Relaxed structures from a DFT study of W substituting for Ru at the Σ3 (111)[1-10] symmetric tilt grain boundary in CsCl-type RuAl

They can include metastable forms and reference structures, such as a clean host or a free molecule. Learned potentials proposed many of the starting structures, and made any amorphous part.

A periodic cell (Al56Ru55W), relaxed in r2SCAN with the first 20 atoms held:
112
Lattice="8.4373 0 0 4.2186 7.3069 0 0 0 24.9677" pbc="T T T"
Al 4.219 1.218 0
Al 8.437 1.218 0
Al 6.328 4.871 0
Al 10.547 4.871 0
Ru 2.109 0 1.16
Ru 6.328 0 1.16
Ru 4.219 3.653 1.16
Ru 8.437 3.653 1.16
Al 2.109 2.436 1.958
Al 6.328 2.436 1.958
Al 4.219 6.089 1.958
Al 8.437 6.089 1.958
Al 2.109 2.436 23.01
Al 6.328 2.436 23.01
Al 4.219 6.089 23.01
Al 8.437 6.089 23.01
Ru 2.109 0 23.808
Ru 6.328 0 23.808
Ru 4.219 3.653 23.808
Ru 8.437 3.653 23.808
Ru 4.221 1.219 2.609
Ru 8.434 1.219 2.609
Ru 6.328 4.867 2.609
Ru 10.547 4.87 2.607
Al 6.328 7.306 3.723
Al 4.217 3.653 3.755
Al 8.44 3.654 3.755
Al 10.547 7.304 3.755
Ru 2.11 2.436 4.484
Ru 6.329 2.435 4.482
Ru 4.218 6.088 4.484
Ru 8.438 6.088 4.484
Al 4.228 1.223 5.356
Al 8.429 1.223 5.356
Al 6.328 4.861 5.356
Al 10.547 4.871 5.367
Ru 2.11 0 6.183
Ru 4.209 3.66 6.251
Ru 8.447 3.66 6.251
Ru 10.547 7.296 6.251
Al 2.11 2.437 7.109
Al 6.328 2.437 7.082
Al 4.22 6.091 7.109
Al 8.438 6.091 7.109
Ru 4.213 1.217 7.988
Ru 8.443 1.217 7.988
Ru 6.328 4.879 7.989
Ru 10.547 4.874 8.062
Al 2.11 0.002 8.579
Al 6.328 0.003 8.753
Al 4.219 3.656 8.754
Al 8.438 3.656 8.754
Ru 6.329 2.437 9.716
Ru 2.11 2.274 9.987
Ru 4.362 6.173 9.988
Ru 8.296 6.173 9.989
Al 4.372 1.307 10.501
Al 8.286 1.307 10.501
Al 6.329 4.697 10.503
Al 10.547 4.871 10.577
W 2.11 0.001 11.178
Ru 4.19 3.671 11.368
Ru 8.468 3.672 11.369
Ru 10.548 7.273 11.366
Al 6.328 2.437 12.391
Al 2.11 2.467 12.576
Al 4.195 6.077 12.577
Al 8.463 6.078 12.578
Ru 2.109 0.001 13.562
Ru 6.328 0.026 13.694
Ru 4.242 3.64 13.695
Ru 8.414 3.641 13.696
Al 4.182 1.196 14.437
Al 8.475 1.196 14.437
Al 6.328 4.915 14.439
Al 10.547 4.872 14.48
Ru 6.328 2.437 15.046
Ru 2.11 2.456 15.142
Ru 4.201 6.08 15.143
Ru 8.454 6.08 15.143
Al 2.11 0.001 16.211
Al 6.328 0.001 16.261
Al 4.219 3.655 16.262
Al 8.438 3.655 16.263
Ru 4.217 1.218 16.975
Ru 8.439 1.218 16.976
Ru 6.328 4.874 16.977
Ru 10.547 4.872 17.017
Al 6.328 2.436 17.845
Al 2.11 2.432 17.861
Al 4.222 6.092 17.86
Al 8.434 6.092 17.86
Ru 2.11 0 18.723
Ru 6.328 0.003 18.741
Ru 4.222 3.652 18.741
Ru 8.435 3.652 18.741
Al 4.217 1.216 19.609
Al 8.44 1.216 19.609
Al 6.328 4.872 19.61
Al 10.547 4.87 19.626
Ru 2.109 2.433 20.484
Ru 6.328 2.434 20.48
Ru 4.22 6.088 20.483
Ru 8.436 6.088 20.483
Al 4.219 3.651 21.224
Al 8.437 3.651 21.224
Al 6.328 7.305 21.217
Al 10.547 7.306 21.224
Ru 4.218 1.217 22.356
Ru 8.437 1.217 22.355
Ru 6.328 4.871 22.356
Ru 10.547 4.87 22.357

A periodic cell (Al56Ru55W), relaxed in r2SCAN with the first 20 atoms held:
112
Lattice="8.4373 0 0 4.2186 7.3069 0 0 0 24.9677" pbc="T T T"
Al 4.219 1.218 0
Al 8.437 1.218 0
Al 6.328 4.871 0
Al 10.547 4.871 0
Ru 2.109 0 1.16
Ru 6.328 0 1.16
Ru 4.219 3.653 1.16
Ru 8.437 3.653 1.16
Al 2.109 2.436 1.958
Al 6.328 2.436 1.958
Al 4.219 6.089 1.958
Al 8.437 6.089 1.958
Al 2.109 2.436 23.01
Al 6.328 2.436 23.01
Al 4.219 6.089 23.01
Al 8.437 6.089 23.01
Ru 2.109 0 23.808
Ru 6.328 0 23.808
Ru 4.219 3.653 23.808
Ru 8.437 3.653 23.808
Ru 4.218 1.217 2.612
Ru 8.437 1.217 2.612
Ru 6.328 4.87 2.611
Ru 10.546 4.871 2.612
Al 2.11 0 3.742
Al 4.217 3.652 3.742
Al 8.439 3.652 3.742
Al 6.328 -0.001 3.754
Ru 2.11 2.435 4.485
Ru 6.328 2.431 4.486
Ru 4.215 6.091 4.485
Ru 8.442 6.091 4.485
Al 6.328 4.871 5.327
Al 4.222 1.216 5.367
Al 8.434 1.216 5.367
Al 10.547 4.875 5.366
Ru 2.109 0.005 6.223
Ru 4.215 3.652 6.223
Ru 8.442 3.652 6.223
Ru 6.328 0.001 6.254
Al 2.11 2.438 7.11
Al 6.328 2.421 7.107
Al 4.205 6.099 7.107
Al 8.451 6.099 7.106
Ru 6.328 4.873 7.922
Ru 4.202 1.23 8.021
Ru 8.455 1.23 8.021
Ru 10.547 4.855 8.019
Al 4.266 3.684 8.687
Al 8.389 3.685 8.686
Al 6.328 7.253 8.686
Al 6.328 0.003 8.795
Ru 6.328 2.493 9.821
Ru 4.267 6.064 9.821
Ru 8.39 6.064 9.821
W 2.11 2.437 10.097
Al 4.37 1.133 10.549
Al 8.286 1.133 10.549
Al 6.328 4.873 10.48
Al 10.547 5.047 10.547
Ru 2.11 0.146 11.246
Ru 4.093 3.582 11.247
Ru 8.564 3.582 11.247
Ru 6.328 0.001 11.478
Al 6.328 2.443 12.455
Al 4.223 6.09 12.456
Al 8.433 6.089 12.455
Al 2.109 2.438 12.758
Ru 4.249 3.671 13.61
Ru 8.406 3.671 13.61
Ru 6.327 7.273 13.609
Ru 6.327 -0.001 13.79
Al 6.327 4.873 14.443
Al 4.163 1.25 14.459
Al 8.491 1.249 14.458
Al 10.546 4.809 14.457
Ru 6.328 2.397 15.098
Ru 4.184 6.109 15.1
Ru 8.471 6.11 15.099
Ru 2.108 2.437 15.245
Al 4.228 3.66 16.212
Al 8.427 3.661 16.212
Al 6.328 7.297 16.212
Al 6.328 0.002 16.318
Ru 4.217 1.22 17
Ru 8.439 1.22 17.001
Ru 6.327 4.872 16.968
Ru 10.546 4.87 17
Al 6.328 2.438 17.849
Al 4.22 6.089 17.849
Al 8.435 6.088 17.849
Al 2.109 2.437 17.884
Ru 4.223 3.656 18.725
Ru 8.432 3.656 18.725
Ru 6.328 7.302 18.725
Ru 6.327 -0.001 18.764
Al 4.214 1.22 19.618
Al 8.441 1.219 19.618
Al 6.328 4.871 19.606
Al 10.546 4.865 19.618
Ru 2.109 2.434 20.489
Ru 6.327 2.434 20.48
Ru 4.218 6.087 20.481
Ru 8.437 6.087 20.48
Al 4.22 3.653 21.218
Al 8.435 3.653 21.218
Al 6.328 7.303 21.217
Al 10.546 7.305 21.235
Ru 4.218 1.217 22.355
Ru 8.438 1.217 22.355
Ru 6.328 4.871 22.353
Ru 10.547 4.87 22.355

A slab (Al56Ru55W, net moment 1.3 μB), relaxed in r2SCAN with the first 20 atoms held:
112
Lattice="8.4373 0 0 4.2186 7.3069 0 0 0 36.33" pbc="T T F"
Al 2.105 2.441 15.773
Al 6.323 2.441 15.773
Al 4.214 6.095 15.773
Al 8.433 6.095 15.773
Ru 2.105 0.006 16.574
Ru 6.323 0.006 16.574
Ru 4.214 3.659 16.574
Ru 8.433 3.659 16.574
Al 4.214 1.224 17.731
Al 8.433 1.224 17.731
Al 6.323 4.877 17.731
Al 10.542 4.877 17.731
Ru 2.105 0.006 18.892
Ru 6.323 0.006 18.892
Ru 4.214 3.659 18.892
Ru 8.433 3.659 18.892
Al 2.105 2.441 19.678
Al 6.323 2.441 19.678
Al 4.214 6.095 19.678
Al 8.433 6.095 19.678
Ru 6.323 0.012 6.285
Ru 2.105 0.305 6.529
Ru 3.955 3.515 6.528
Ru 8.69 3.514 6.527
Al 4.401 1.117 7.207
Al 8.246 1.117 7.207
Al 6.324 4.876 7.243
Al 10.54 5.098 7.206
W 2.105 2.445 7.634
Ru 6.324 2.485 8.004
Ru 4.253 6.074 8.002
Ru 8.393 6.075 8.003
Al 6.323 0.007 8.885
Al 4.269 3.692 8.976
Al 8.378 3.692 8.975
Al 6.323 7.254 8.975
Ru 4.198 1.235 9.765
Ru 8.448 1.235 9.765
Ru 6.323 4.879 9.823
Ru 10.542 4.86 9.765
Al 2.105 2.442 10.633
Al 6.323 2.436 10.619
Al 4.208 6.1 10.618
Al 8.439 6.1 10.619
Ru 2.104 0.013 11.484
Ru 6.323 0.007 11.467
Ru 4.208 3.657 11.484
Ru 8.439 3.657 11.484
Al 4.215 1.224 12.388
Al 8.431 1.224 12.389
Al 6.323 4.878 12.409
Al 10.542 4.88 12.389
Ru 2.105 2.443 13.246
Ru 6.323 2.439 13.239
Ru 4.211 6.098 13.239
Ru 8.436 6.098 13.239
Al 2.105 0.005 13.982
Al 6.323 0.006 13.972
Al 4.216 3.661 13.982
Al 8.431 3.661 13.982
Ru 4.214 1.224 15.107
Ru 8.432 1.224 15.108
Ru 6.324 4.878 15.104
Ru 10.542 4.878 15.108
Ru 4.214 1.224 20.356
Ru 8.432 1.224 20.356
Ru 6.324 4.877 20.354
Ru 10.542 4.877 20.355
Al 2.105 0.005 21.484
Al 6.323 0.005 21.484
Al 4.214 3.658 21.484
Al 8.433 3.658 21.484
Ru 2.105 2.441 22.214
Ru 6.323 2.441 22.214
Ru 4.214 6.094 22.214
Ru 8.432 6.094 22.214
Al 4.214 1.223 23.081
Al 8.433 1.223 23.081
Al 6.323 4.877 23.08
Al 10.542 4.877 23.081
Ru 2.105 0.005 23.98
Ru 6.323 0.005 23.98
Ru 4.214 3.659 23.98
Ru 8.433 3.659 23.98
Al 2.105 2.441 24.809
Al 6.323 2.441 24.809
Al 4.214 6.094 24.809
Al 8.433 6.094 24.809
Ru 4.214 1.222 25.696
Ru 8.433 1.222 25.696
Ru 6.323 4.875 25.696
Ru 10.542 4.875 25.696
Al 2.105 0.004 26.571
Al 6.323 0.004 26.571
Al 4.214 3.657 26.571
Al 8.433 3.657 26.571
Ru 2.105 2.439 27.387
Ru 6.323 2.439 27.387
Ru 4.214 6.093 27.387
Ru 8.433 6.093 27.387
Al 4.214 1.222 28.251
Al 8.433 1.222 28.251
Al 6.323 4.875 28.251
Al 10.542 4.875 28.251
Ru 2.105 0.004 29.178
Ru 6.323 0.004 29.178
Ru 4.214 3.657 29.178
Ru 8.433 3.657 29.178
Al 2.105 2.438 29.837
Al 6.323 2.438 29.837
Al 4.214 6.091 29.837
Al 8.433 6.091 29.837

A slab (Al56Ru55W, net moment 3.4 μB), relaxed in r2SCAN with the first 20 atoms held:
112
Lattice="8.4373 0 0 4.2186 7.3069 0 0 0 36.33" pbc="T T F"
Al 2.105 2.441 15.773
Al 6.323 2.441 15.773
Al 4.214 6.095 15.773
Al 8.433 6.095 15.773
Ru 2.105 0.006 16.574
Ru 6.323 0.006 16.574
Ru 4.214 3.659 16.574
Ru 8.433 3.659 16.574
Al 4.214 1.224 17.731
Al 8.433 1.224 17.731
Al 6.323 4.877 17.731
Al 10.542 4.877 17.731
Ru 2.105 0.006 18.892
Ru 6.323 0.006 18.892
Ru 4.214 3.659 18.892
Ru 8.433 3.659 18.892
Al 2.105 2.441 19.678
Al 6.323 2.441 19.678
Al 4.214 6.095 19.678
Al 8.433 6.095 19.678
Ru 8.591 3.747 6.43
Ru 4.061 3.752 6.43
Ru 10.54 7.137 6.429
W 2.105 0.007 6.674
Al 8.219 1.347 7.114
Al 4.426 1.35 7.114
Al 6.327 4.631 7.114
Al 10.543 4.879 7.359
Ru 2.104 2.186 7.763
Ru 4.438 6.224 7.761
Ru 8.21 6.226 7.761
Ru 6.324 2.442 8.079
Al 4.202 3.668 8.902
Al 8.444 3.669 8.902
Al 10.543 7.3 8.902
Al 2.105 0.007 9.205
Ru 4.22 1.228 9.724
Ru 8.427 1.229 9.723
Ru 6.323 4.871 9.723
Ru 10.542 4.878 9.834
Al 2.105 2.407 10.615
Al 4.245 6.114 10.615
Al 8.402 6.113 10.615
Al 6.324 2.443 10.652
Ru 4.194 3.672 11.45
Ru 8.454 3.672 11.45
Ru 10.542 7.29 11.45
Ru 2.105 0.006 11.572
Al 4.232 1.235 12.361
Al 8.414 1.235 12.361
Al 6.324 4.856 12.361
Al 10.542 4.878 12.45
Ru 2.105 2.434 13.242
Ru 6.324 2.442 13.237
Ru 4.221 6.099 13.242
Ru 8.426 6.1 13.242
Al 2.105 0.006 14.027
Al 6.324 0.007 13.964
Al 4.215 3.659 13.963
Al 8.432 3.659 13.963
Ru 4.222 1.228 15.107
Ru 8.425 1.229 15.108
Ru 6.324 4.869 15.109
Ru 10.542 4.877 15.122
Ru 4.215 1.224 20.355
Ru 8.432 1.224 20.355
Ru 6.324 4.877 20.355
Ru 10.542 4.877 20.356
Al 2.105 0.005 21.482
Al 6.323 0.005 21.484
Al 4.214 3.658 21.484
Al 8.433 3.658 21.484
Ru 2.105 2.441 22.214
Ru 6.323 2.441 22.214
Ru 4.214 6.095 22.214
Ru 8.432 6.095 22.214
Al 4.214 1.223 23.081
Al 8.433 1.223 23.08
Al 6.323 4.877 23.08
Al 10.542 4.877 23.081
Ru 2.105 0.005 23.98
Ru 6.323 0.005 23.981
Ru 4.214 3.659 23.981
Ru 8.433 3.659 23.981
Al 2.105 2.44 24.809
Al 6.323 2.441 24.809
Al 4.214 6.094 24.809
Al 8.432 6.094 24.809
Ru 4.214 1.222 25.696
Ru 8.433 1.222 25.696
Ru 6.323 4.875 25.696
Ru 10.542 4.875 25.696
Al 2.105 0.004 26.571
Al 6.323 0.004 26.571
Al 4.214 3.658 26.571
Al 8.433 3.658 26.571
Ru 2.105 2.439 27.387
Ru 6.323 2.439 27.387
Ru 4.214 6.093 27.387
Ru 8.433 6.093 27.387
Al 4.214 1.222 28.251
Al 8.433 1.222 28.251
Al 6.323 4.875 28.251
Al 10.542 4.875 28.25
Ru 2.105 0.004 29.177
Ru 6.323 0.004 29.178
Ru 4.214 3.657 29.178
Ru 8.433 3.657 29.178
Al 2.105 2.438 29.837
Al 6.323 2.438 29.837
Al 4.214 6.091 29.837
Al 8.432 6.092 29.837
